Relaxed crystal structures

Sc4AsSe3 (P63/mmc), relaxed in r2SCAN:
{"group": "P6_3/mmc", "cell": {"a": 3.842, "c": 25.894}, "sites": [["As", "2a", 0, 0, 0], ["Se", "2b", 0, 0, 0.25], ["Se", "4f", "1/3", "2/3", 0.1248], ["Sc", "4f", "1/3", "2/3", 0.557], ["Sc", "4f", "1/3", "2/3", 0.6876]]}

Y4AsSe3 (P4/mmm), relaxed in r2SCAN:
{"group": "P4/mmm", "cell": {"a": 4.083, "c": 11.558}, "sites": [["As", "1a", 0, 0, 0], ["Y", "1c", 0.5, 0.5, 0], ["Y", "2g", 0, 0, 0.245], ["Se", "2h", 0.5, 0.5, 0.2515], ["Se", "1b", 0, 0, 0.5], ["Y", "1d", 0.5, 0.5, 0.5]]}

Ca4GaSe3 (Cmcm), relaxed in r2SCAN:
{"group": "Cmcm", "cell": {"a": 4.158, "b": 47.562, "c": 4.242}, "sites": [["Ga", "4c", 0, 0.017, 0.25], ["Ca", "4c", 0, 0.4657, 0.25], ["Ca", "4c", 0, 0.0932, 0.25], ["Se", "4c", 0, 0.4051, 0.25], ["Se", "4c", 0, 0.1561, 0.25], ["Ca", "4c", 0, 0.3432, 0.25], ["Ca", "4c", 0, 0.2187, 0.25], ["Se", "4c", 0, 0.2811, 0.25]]}

SrCa4Se3 (I4mm), relaxed in PBEsol:
{"group": "I4mm", "cell": {"a": 4.134, "c": 29.073}, "sites": [["Ca", "2a", 0, 0, 0], ["Se", "2a", 0, 0, 0.5003], ["Se", "2a", 0, 0, 0.1008], ["Se", "2a", 0, 0, 0.8983], ["Ca", "2a", 0, 0, 0.6009], ["Ca", "2a", 0, 0, 0.4005], ["Ca", "2a", 0, 0, 0.1999], ["Sr", "2a", 0, 0, 0.7933]]}

Y4GaSe3 (Cmcm), relaxed in r2SCAN:
{"group": "Cmcm", "cell": {"a": 4.167, "b": 45.544, "c": 4.033}, "sites": [["Ga", "4c", 0, 0.0192, 0.25], ["Y", "4c", 0, 0.4678, 0.25], ["Y", "4c", 0, 0.087, 0.25], ["Se", "4c", 0, 0.4056, 0.25], ["Se", "4c", 0, 0.1539, 0.25], ["Y", "4c", 0, 0.3437, 0.25], ["Y", "4c", 0, 0.2185, 0.25], ["Se", "4c", 0, 0.2813, 0.25]]}

Y4GaSe3 (I4/mmm), relaxed in r2SCAN:
{"group": "I4/mmm", "cell": {"a": 5.798, "c": 11.657}, "sites": [["Y", "4c", 0, 0.5, 0], ["Y", "4e", 0, 0, 0.2443], ["Ga", "2a", 0, 0, 0], ["Se", "2b", 0, 0, 0.5], ["Se", "4d", 0, 0.5, 0.25]]}

Sc4AsSe3 (R-3m), relaxed in r2SCAN:
{"group": "R-3m", "cell": {"a": 3.845, "c": 77.572}, "sites": [["Sc", "3a", 0, 0, 0], ["As", "6c", 0, 0, 0.3129], ["Sc", "6c", 0, 0, 0.3725], ["Se", "6c", 0, 0, 0.062], ["Sc", "6c", 0, 0, 0.4161], ["Se", "6c", 0, 0, 0.2295], ["Sc", "6c", 0, 0, 0.4579], ["Se", "6c", 0, 0, 0.1457], ["Sc", "3b", 0, 0, 0.5]]}

Y4GaSe3 (I4/mmm), relaxed in r2SCAN:
{"group": "I4/mmm", "cell": {"a": 5.798, "c": 23.253}, "sites": [["Y", "2a", 0, 0, 0], ["Y", "2b", 0, 0, 0.5], ["Y", "4e", 0, 0, 0.2467], ["Y", "8g", 0, 0.5, 0.1251], ["Ga", "4e", 0, 0, 0.1244], ["Se", "4e", 0, 0, 0.3747], ["Se", "4c", 0, 0.5, 0], ["Se", "4d", 0, 0.5, 0.25]]}

Y4SiSe3 (R-3m), relaxed in PBEsol:
{"group": "R-3m", "cell": {"a": 4.046, "c": 39.716}, "sites": [["Si", "3a", 0, 0, 0], ["Y", "6c", 0, 0, 0.3726], ["Se", "6c", 0, 0, 0.2492], ["Y", "6c", 0, 0, 0.1261], ["Se", "3b", 0, 0, 0.5]]}

Sc4SiSe3 (I4/mmm), relaxed in PBEsol:
{"group": "I4/mmm", "cell": {"a": 5.385, "c": 10.851}, "sites": [["Sc", "4c", 0, 0.5, 0], ["Sc", "4e", 0, 0, 0.2406], ["Si", "2a", 0, 0, 0], ["Se", "2b", 0, 0, 0.5], ["Se", "4d", 0, 0.5, 0.25]]}

Y4AsSe3 (P63/mmc), relaxed in PBEsol:
{"group": "P6_3/mmc", "cell": {"a": 3.965, "c": 27.844}, "sites": [["As", "2a", 0, 0, 0], ["Se", "2b", 0, 0, 0.25], ["Se", "4f", "1/3", "2/3", 0.1241], ["Y", "4f", "1/3", "2/3", 0.557], ["Y", "4f", "1/3", "2/3", 0.6869]]}

Sc4AsSe3 (P-3m1), relaxed in PBEsol:
{"group": "P-3m1", "cell": {"a": 3.779, "c": 12.798}, "sites": [["As", "1a", 0, 0, 0], ["Sc", "2d", "1/3", "2/3", 0.1161], ["Se", "2d", "1/3", "2/3", 0.7491], ["Sc", "2d", "1/3", "2/3", 0.3824], ["Se", "1b", 0, 0, 0.5]]}
